Relaxed structures: P63/mmc AuSn(10-11) on P-3m1 Mg3Sb2(10-11)

4 cells of AuSn(10-11) on 3 of Mg3Sb2(10-11), with [1-210] along [2-1-1-3]; the film is strained by +0.4% and −4.1% in the plane and +2.8% along its normal. The learned potential PET-MAD placed the film on the substrate, for up to three pairs of terminations. DFT then relaxed up to 6 Å on each side of the interface, with the rest of the substrate held and the rest of the film rigid, and the same atoms of each slab alone.

The interface (32 Au, 63 Mg, 42 Sb and 32 Sn atoms), relaxed in r2SCAN+rVV10:
169
Lattice="2.2795 8.2143 0 -13.6772 0 0 0 0 50.4" pbc="T T F"
Mg -9.121 1.534 7.596
Mg -4.562 1.534 7.596
Mg -0.003 1.534 7.596
Sb -11.401 3.074 7.965
Sb -6.842 3.074 7.965
Sb -2.283 3.074 7.965
Sb -11.401 7.112 8.607
Sb -6.842 7.112 8.607
Sb -2.283 7.112 8.607
Mg -9.119 5.121 8.65
Mg -4.56 5.121 8.65
Mg -0.001 5.121 8.65
Mg -11.402 0.375 9.445
Mg -6.842 0.375 9.445
Mg -2.283 0.375 9.445
Mg -11.396 3.335 10.796
Mg -6.837 3.335 10.796
Mg -2.277 3.335 10.796
Sb -9.12 4.881 11.523
Sb -4.561 4.881 11.523
Sb -0.001 4.881 11.523
Mg -11.394 6.996 11.73
Mg -6.835 6.996 11.73
Mg -2.276 6.996 11.73
Sb -11.398 0.794 12.228
Sb -6.839 0.794 12.228
Sb -2.28 0.794 12.228
Mg -9.118 2.308 12.899
Mg -4.559 2.308 12.899
Mg 0 2.308 12.899
Mg -9.118 5.255 14.286
Mg -4.559 5.255 14.286
Mg 0 5.255 14.286
Sb -11.398 6.769 14.957
Sb -6.839 6.769 14.957
Sb -2.28 6.769 14.957
Mg -11.398 0.623 15.324
Mg -6.839 0.623 15.324
Mg -2.28 0.623 15.324
Sb -9.118 2.692 15.691
Sb -4.559 2.692 15.691
Sb 0 2.692 15.691
Mg -11.398 4.206 16.361
Mg -6.839 4.206 16.361
Mg -2.28 4.206 16.361
Mg -11.398 7.153 17.748
Mg -6.839 7.153 17.748
Mg -2.28 7.153 17.748
Sb -11.398 0.453 18.419
Sb -6.839 0.453 18.419
Sb -2.28 0.453 18.419
Mg -9.118 2.521 18.786
Mg -4.559 2.521 18.786
Mg 0 2.521 18.786
Sb -11.398 4.589 19.153
Sb -6.839 4.589 19.153
Sb -2.28 4.589 19.153
Mg -9.118 6.104 19.824
Mg -4.559 6.104 19.824
Mg 0 6.104 19.824
Mg -11.398 0.836 21.21
Mg -6.839 0.836 21.21
Mg -2.28 0.836 21.21
Sb -9.118 2.35 21.881
Sb -4.559 2.35 21.881
Sb 0 2.35 21.881
Mg -11.398 4.419 22.248
Mg -6.839 4.419 22.248
Mg -2.28 4.419 22.248
Sb -9.118 6.487 22.615
Sb -4.559 6.487 22.615
Sb 0 6.487 22.615
Mg -11.398 8.002 23.286
Mg -6.839 8.002 23.286
Mg -2.28 8.002 23.286
Mg -9.118 2.734 24.672
Mg -4.559 2.734 24.672
Mg 0 2.734 24.672
Sb -11.39 4.248 25.356
Sb -2.299 4.227 25.386
Sb -6.844 4.271 25.355
Mg -9.104 6.303 25.654
Mg -4.546 6.313 25.653
Mg -0.041 6.295 25.673
Sb 0.02 0.159 26.018
Sb -9.075 0.129 26.09
Sb -4.575 0.159 26.067
Mg -11.356 1.653 26.683
Mg -6.83 1.721 26.74
Mg -2.295 1.652 26.755
Mg -11.28 4.667 28.161
Mg -6.757 4.679 28.178
Mg -2.261 4.77 28.188
Sb 0.126 6.262 28.699
Sb -9.051 6.204 28.988
Mg -11.353 8.213 28.952
Mg -4.595 0.018 29.133
Sb -4.539 6.209 29.085
Mg -6.716 8.181 29.228
Sb -11.561 2.096 29.432
Sb -6.697 2.086 29.492
Sb -2.041 2.171 29.497
Mg -9.032 3.396 30.227
Mg -4.505 3.59 30.398
Mg 0.079 3.842 30.351
Au -1.236 6.473 31.072
Au -10.049 1.148 31.481
Au -3.563 1.213 31.537
Au -9.115 5.622 31.655
Au -4.281 5.891 31.906
Sn -7.869 0.189 32.744
Sn -1.145 0.532 32.836
Sn -6.762 4.764 32.845
Au -12.525 2.175 32.946
Sn -0.165 4.754 33.046
Au -5.728 2.036 33.146
Sn -10.238 3.623 33.233
Au -11.392 6.178 33.218
Sn -2.467 7.586 33.243
Sn -3.476 3.633 33.308
Sn -9.144 7.84 33.374
Au -7.969 2.748 34.557
Au -1.175 2.733 34.62
Au -6.8 6.839 34.654
Au 0.016 6.945 34.732
Sn -12.563 1.926 35.958
Sn -5.735 1.957 36.033
Sn -4.588 6.018 35.993
Au -10.221 3.441 36.145
Sn -11.364 6.024 36.052
Au -2.315 7.579 36.087
Au -3.421 3.474 36.166
Au -9.074 7.578 36.213
Sn -9.015 0.87 36.438
Sn -2.233 0.904 36.493
Sn -7.908 4.967 36.473
Sn -1.081 4.979 36.514
Au -13.544 0.029 37.822
Au -6.706 0.029 37.822
Au -12.404 4.136 37.822
Au -5.566 4.136 37.822
Sn -10.112 3.262 39.193
Sn -3.273 3.262 39.193
Sn -8.972 7.369 39.193
Sn -2.133 7.369 39.193
Au -8.918 0.689 39.441
Au -2.079 0.689 39.441
Au -7.778 4.796 39.441
Au -0.94 4.796 39.441
Sn -6.608 2.238 39.651
Sn 0.231 2.238 39.651
Sn -5.468 6.345 39.651
Sn 1.37 6.345 39.651
Au -11.172 1.371 41.021
Au -4.334 1.371 41.021
Au -10.033 5.479 41.021
Au -3.194 5.479 41.021
Sn -8.944 0.372 42.394
Sn -2.105 0.372 42.394
Sn -7.804 4.479 42.394
Sn -0.965 4.479 42.394
Au -6.776 1.968 42.47
Au 0.063 1.968 42.47
Au -5.636 6.075 42.47
Au 1.203 6.075 42.47
Sn -11.185 3.562 42.842
Sn -4.347 3.562 42.842
Sn -10.046 7.669 42.842
Sn -3.207 7.669 42.842

The strained slab of P63/mmc AuSn(10-11) alone (32 Au and 32 Sn atoms), relaxed in r2SCAN+rVV10:
64
Lattice="2.2795 8.2143 0 -13.6772 0 0 0 0 25.6" pbc="T T F"
Au -10.274 1.341 7.283
Au -3.419 1.37 7.299
Au -9.13 5.45 7.292
Au -2.281 5.478 7.295
Sn -7.938 0.497 8.084
Sn -1.095 0.464 8.052
Sn -6.793 4.6 8.077
Sn 0.043 4.574 8.056
Au -12.607 2.047 8.574
Au -5.755 2.078 8.575
Au -11.466 6.153 8.573
Au -4.616 6.186 8.576
Sn -10.353 3.602 8.897
Sn -3.505 3.635 8.899
Sn -9.212 7.713 8.898
Sn -2.367 7.741 8.901
Au -7.973 2.805 10.057
Au -1.13 2.821 10.055
Au -6.832 6.915 10.057
Au 0.009 6.926 10.054
Sn -12.486 1.973 11.451
Sn -5.647 1.977 11.458
Sn -11.347 6.08 11.451
Sn -4.507 6.085 11.458
Au -10.141 3.47 11.789
Au -3.299 3.475 11.787
Au -9.001 7.575 11.789
Au -2.158 7.582 11.789
Sn -8.948 0.881 11.864
Sn -2.103 0.889 11.86
Sn -7.806 4.987 11.86
Sn -0.965 4.997 11.863
Au -13.511 0.089 13.293
Au -6.672 0.089 13.293
Au -12.371 4.196 13.293
Au -5.533 4.196 13.293
Sn -10.078 3.321 14.664
Sn -3.24 3.321 14.664
Sn -8.939 7.429 14.664
Sn -2.1 7.429 14.664
Au -8.885 0.749 14.912
Au -2.046 0.749 14.912
Au -7.745 4.856 14.912
Au -0.906 4.856 14.912
Sn -6.575 2.298 15.123
Sn 0.264 2.298 15.123
Sn -5.435 6.405 15.123
Sn 1.404 6.405 15.123
Au -11.139 1.431 16.492
Au -4.3 1.431 16.492
Au -9.999 5.538 16.492
Au -3.161 5.538 16.492
Sn -8.91 0.432 17.865
Sn -2.072 0.432 17.865
Au -6.742 2.028 17.941
Au 0.096 2.028 17.941
Sn -7.771 4.539 17.865
Sn -0.932 4.539 17.865
Au -5.603 6.135 17.941
Au 1.236 6.135 17.941
Sn -11.152 3.622 18.313
Sn -4.314 3.622 18.313
Sn -10.012 7.729 18.313
Sn -3.174 7.729 18.313

The interface (32 Au, 63 Mg, 42 Sb and 32 Sn atoms), relaxed in r2SCAN+rVV10:
169
Lattice="2.2795 8.2143 0 -13.6772 0 0 0 0 50.4" pbc="T T F"
Mg -9.121 1.534 7.473
Mg -4.562 1.534 7.473
Mg -0.003 1.534 7.473
Sb -11.401 3.074 7.842
Sb -6.842 3.074 7.842
Sb -2.283 3.074 7.842
Mg -9.119 5.121 8.527
Mg -4.56 5.121 8.527
Mg -0.001 5.121 8.527
Sb -11.401 7.112 8.484
Sb -6.842 7.112 8.484
Sb -2.283 7.112 8.484
Mg -11.402 0.375 9.322
Mg -6.842 0.375 9.322
Mg -2.283 0.375 9.322
Mg -11.396 3.335 10.673
Mg -6.837 3.335 10.673
Mg -2.277 3.335 10.673
Sb -9.12 4.881 11.399
Sb -4.561 4.881 11.399
Sb -0.001 4.881 11.399
Mg -11.394 6.996 11.607
Mg -6.835 6.996 11.607
Mg -2.276 6.996 11.607
Sb -11.398 0.794 12.105
Sb -6.839 0.794 12.105
Sb -2.28 0.794 12.105
Mg -9.118 2.308 12.776
Mg -4.559 2.308 12.776
Mg 0 2.308 12.776
Mg -9.118 5.255 14.163
Mg -4.559 5.255 14.163
Mg 0 5.255 14.163
Sb -11.398 6.769 14.833
Sb -6.839 6.769 14.833
Sb -2.28 6.769 14.833
Mg -11.398 0.623 15.2
Mg -6.839 0.623 15.2
Mg -2.28 0.623 15.2
Sb -9.118 2.692 15.568
Sb -4.559 2.692 15.568
Sb 0 2.692 15.568
Mg -11.398 4.206 16.238
Mg -6.839 4.206 16.238
Mg -2.28 4.206 16.238
Mg -11.398 7.153 17.625
Mg -6.839 7.153 17.625
Mg -2.28 7.153 17.625
Sb -11.398 0.453 18.296
Sb -6.839 0.453 18.296
Sb -2.28 0.453 18.296
Mg -9.118 2.521 18.663
Mg -4.559 2.521 18.663
Mg 0 2.521 18.663
Sb -11.398 4.589 19.03
Sb -6.839 4.589 19.03
Sb -2.28 4.589 19.03
Mg -9.118 6.104 19.701
Mg -4.559 6.104 19.701
Mg 0 6.104 19.701
Mg -11.398 0.836 21.087
Mg -6.839 0.836 21.087
Mg -2.28 0.836 21.087
Sb -9.118 2.35 21.758
Sb -4.559 2.35 21.758
Sb 0 2.35 21.758
Mg -11.398 4.419 22.125
Mg -6.839 4.419 22.125
Mg -2.28 4.419 22.125
Sb -9.118 6.487 22.492
Sb -4.559 6.487 22.492
Sb 0 6.487 22.492
Mg -11.398 8.002 23.163
Mg -6.839 8.002 23.163
Mg -2.28 8.002 23.163
Mg -9.118 2.734 24.549
Mg -4.559 2.734 24.549
Mg 0 2.734 24.549
Sb -2.301 4.215 25.169
Sb -6.853 4.303 25.245
Sb -11.358 4.218 25.275
Mg -9.125 6.402 25.464
Mg -4.577 6.352 25.478
Mg 0.066 6.252 25.594
Sb -13.633 0.147 25.927
Sb -9.075 0.143 25.958
Sb -4.624 0.143 25.951
Mg -2.278 1.589 26.476
Mg -6.843 1.749 26.594
Mg -11.386 1.631 26.689
Mg -2.36 4.608 27.938
Mg -6.942 4.95 28.023
Mg -11.206 4.787 28.052
Sb -0.028 6.036 28.516
Sb -4.501 6.161 28.95
Sb -9.125 6.575 29.036
Mg -2.116 8.028 28.973
Sb -2.262 2.005 29.242
Sb -7.034 2.363 29.303
Sb -11.146 2.179 29.426
Mg -8.929 0.095 29.456
Mg 1.883 7.876 29.589
Mg 0.042 3.579 29.909
Mg -4.568 3.344 30.051
Mg -9.165 4.002 30.328
Sn -5.567 0.694 31.696
Sn -11.421 5.267 32.035
Sn -4.735 5.443 31.977
Sn -12.472 1.275 32.051
Au -7.022 3.825 32.093
Sn -8.12 6.375 32.078
Au -5.88 7.919 32.17
Sn -2.199 2.099 32.331
Sn -1.109 6.394 32.301
Au 1.201 7.844 32.262
Au -0.148 3.846 32.517
Sn -9.092 2.145 32.753
Au -4.669 2.754 33.372
Au -3.471 7.039 33.813
Au -10.189 7.112 33.826
Au -11.426 3.069 33.899
Sn -6.796 3.782 34.997
Sn -5.74 7.963 35.148
Sn 1.108 7.951 35.123
Sn -0.07 3.831 35.287
Au -7.986 6.367 35.34
Au -1.213 6.425 35.338
Au -2.449 2.34 35.377
Sn -4.713 0.791 35.542
Au -9.199 2.347 35.502
Sn -3.581 4.828 35.569
Sn -11.485 0.751 35.69
Sn -10.354 4.945 35.663
Au -6.99 1.62 36.976
Au -0.152 1.62 36.976
Au -5.85 5.727 36.976
Au 0.988 5.727 36.976
Sn -9.313 2.482 38.285
Sn -2.474 2.482 38.285
Sn -8.173 6.59 38.285
Sn -1.334 6.59 38.285
Au -11.64 0.928 38.561
Au -4.801 0.928 38.561
Au -10.5 5.035 38.561
Au -3.662 5.035 38.561
Sn -6.001 3.516 38.839
Sn 0.838 3.516 38.839
Sn -4.861 7.623 38.839
Sn 1.978 7.623 38.839
Au -9.426 0.322 40.188
Au -2.587 0.322 40.188
Au -8.286 4.429 40.188
Au -1.447 4.429 40.188
Sn -11.87 1.01 41.393
Sn -5.032 1.01 41.393
Sn -10.731 5.117 41.393
Sn -3.892 5.117 41.393
Au -6.184 3.536 41.781
Au 0.655 3.536 41.781
Au -5.044 7.643 41.781
Au 1.795 7.643 41.781
Sn -8.29 1.932 42.317
Sn -1.451 1.932 42.317
Sn -7.15 6.039 42.317
Sn -0.311 6.039 42.317
Au -10.631 2.872 42.968
Au -3.792 2.872 42.968
Au -9.491 6.979 42.968
Au -2.652 6.979 42.968

The strained slab of P63/mmc AuSn(10-11) alone (32 Au and 32 Sn atoms), relaxed in r2SCAN+rVV10:
64
Lattice="2.2795 8.2143 0 -13.6772 0 0 0 0 25.6" pbc="T T F"
Sn -12.604 1.081 7.289
Sn -5.763 1.083 7.29
Sn -11.464 5.188 7.289
Sn -4.623 5.19 7.29
Au -7.054 3.585 7.71
Au -0.217 3.584 7.71
Au -5.915 7.692 7.71
Au 0.923 7.691 7.71
Sn -9.204 1.98 7.772
Sn -2.367 1.979 7.771
Sn -8.064 6.087 7.772
Sn -1.226 6.086 7.772
Au -11.434 2.99 9.049
Au -10.294 7.098 9.048
Au -4.595 2.993 9.05
Au -3.455 7.099 9.05
Sn -6.871 3.795 10.497
Sn -0.032 3.795 10.497
Sn -5.731 7.902 10.497
Sn 1.108 7.902 10.497
Au -9.195 2.266 10.682
Au -2.356 2.266 10.681
Au -8.055 6.373 10.681
Au -1.216 6.373 10.681
Sn -11.538 0.768 10.875
Sn -4.699 0.769 10.875
Sn -10.399 4.875 10.874
Sn -3.559 4.876 10.876
Au -6.992 1.601 12.313
Au -0.154 1.601 12.313
Au -5.852 5.708 12.313
Au 0.986 5.708 12.313
Sn -9.315 2.464 13.622
Sn -2.476 2.464 13.622
Sn -8.175 6.571 13.622
Sn -1.336 6.571 13.622
Au -11.642 0.91 13.898
Au -4.804 0.91 13.898
Au -10.502 5.017 13.898
Au -3.664 5.017 13.898
Sn -6.003 3.497 14.176
Sn 0.836 3.497 14.176
Sn -4.863 7.604 14.176
Sn 1.976 7.604 14.176
Au -9.428 0.304 15.524
Au -2.589 0.304 15.524
Au -8.288 4.411 15.524
Au -1.449 4.411 15.524
Sn -11.872 0.991 16.73
Sn -5.034 0.991 16.73
Sn -10.733 5.099 16.73
Sn -3.894 5.099 16.73
Au -6.186 3.518 17.118
Au 0.653 3.518 17.118
Au -5.046 7.625 17.118
Au 1.793 7.625 17.118
Sn -8.292 1.914 17.654
Sn -1.453 1.914 17.654
Sn -7.152 6.021 17.654
Sn -0.313 6.021 17.654
Au -10.633 2.854 18.304
Au -3.794 2.854 18.304
Au -9.493 6.961 18.304
Au -2.654 6.961 18.304
